Relaxed structures: P-3m1 MgCl2(0001) on P42/nmc ZrO2(101)

2 cells of MgCl2(0001) on 1 of ZrO2(101), with [11-20] along [010]; the film is strained by +1.0% and −0.5% in the plane and −0.2% along its normal. The learned potential PET-MAD placed the film on the substrate, for up to three pairs of terminations. DFT then relaxed up to 6 Å on each side of the interface, with the rest of the substrate held and the rest of the film rigid, and the same atoms of each slab alone.

The interface (16 Cl, 8 Mg, 28 O and 14 Zr atoms), relaxed in r2SCAN+rVV10:
66
Lattice="3.5958 0 0 0 6.3232 0 0 0 56" pbc="T T F"
O 1.778 5.756 6.948
O 0.002 2.259 7.164
Zr 1.793 1.315 7.777
Zr 0.019 4.576 7.894
O 1.805 3.701 8.466
O 3.587 0.112 8.725
O 1.793 1.537 9.862
O 0.005 4.298 10.13
Zr 1.799 3.415 10.722
Zr 0.002 0.289 10.777
O 1.799 5.743 11.349
O 3.595 2.171 11.628
O 1.798 3.611 12.812
O 0 0.022 13.107
Zr 0 2.328 13.698
Zr 1.798 5.489 13.698
O 1.798 1.471 14.291
O 0 4.206 14.585
O 1.798 5.655 15.77
O 0 2.067 16.064
Zr 1.798 1.211 16.656
Zr 0 4.372 16.656
O 1.798 3.516 17.248
O 0 6.251 17.543
O 1.798 1.377 18.727
O 0 4.112 19.022
Zr 0 0.094 19.614
Zr 1.798 3.256 19.614
O 1.798 5.561 20.206
O 0 1.973 20.501
O 1.803 3.409 21.69
O 3.593 6.173 21.966
Zr 1.794 5.3 22.545
Zr 3.584 2.167 22.592
O 1.787 1.28 23.192
O 0.011 4.054 23.444
O 1.816 5.466 24.597
O 3.582 1.901 24.852
Zr 1.76 1.021 25.425
Zr 0.004 4.269 25.526
O 1.796 3.32 26.132
O 0.039 6.151 26.344
Cl 1.8 1.059 28.8
Cl 3.594 4.164 28.844
Mg 0 6.297 30.14
Mg 1.797 3.133 30.214
Cl 1.797 5.26 31.534
Cl 0 2.059 31.558
Cl 0.012 0.007 34.65
Cl 1.81 3.169 34.65
Mg 0.012 2.115 36.013
Mg 1.81 5.276 36.013
Cl 1.81 1.061 37.376
Cl 0.012 4.222 37.376
Cl 0.012 0.007 40.481
Cl 1.81 3.169 40.481
Mg 0.012 2.115 41.844
Mg 1.81 5.276 41.844
Cl 1.81 1.061 43.207
Cl 0.012 4.222 43.207
Cl 1.804 3.154 46.298
Cl 0.006 6.316 46.298
Mg 0.005 2.099 47.661
Mg 1.803 5.26 47.661
Cl 1.805 1.043 49.035
Cl 0.007 4.205 49.035

The strained slab of P-3m1 MgCl2(0001) alone (16 Cl and 8 Mg atoms), relaxed in r2SCAN+rVV10:
24
Lattice="3.5958 0 0 0 6.3232 0 0 0 33.6" pbc="T T F"
Cl 1.818 1.046 6.671
Cl 0.019 4.208 6.672
Mg 1.816 3.153 8.046
Mg 0.018 6.316 8.045
Cl 0.02 2.096 9.407
Cl 1.819 5.257 9.408
Cl 0.028 0.018 12.544
Cl 1.826 3.179 12.544
Mg 0.028 2.125 13.907
Mg 1.826 5.287 13.907
Cl 1.826 1.071 15.27
Cl 0.028 4.233 15.27
Cl 0.028 0.018 18.375
Cl 1.826 3.179 18.375
Mg 0.028 2.125 19.738
Mg 1.826 5.287 19.738
Cl 1.826 1.071 21.101
Cl 0.028 4.233 21.101
Cl 0.021 0.003 24.193
Cl 1.819 3.165 24.193
Mg 0.02 2.109 25.555
Mg 1.818 5.271 25.555
Cl 1.82 1.054 26.929
Cl 0.022 4.215 26.929
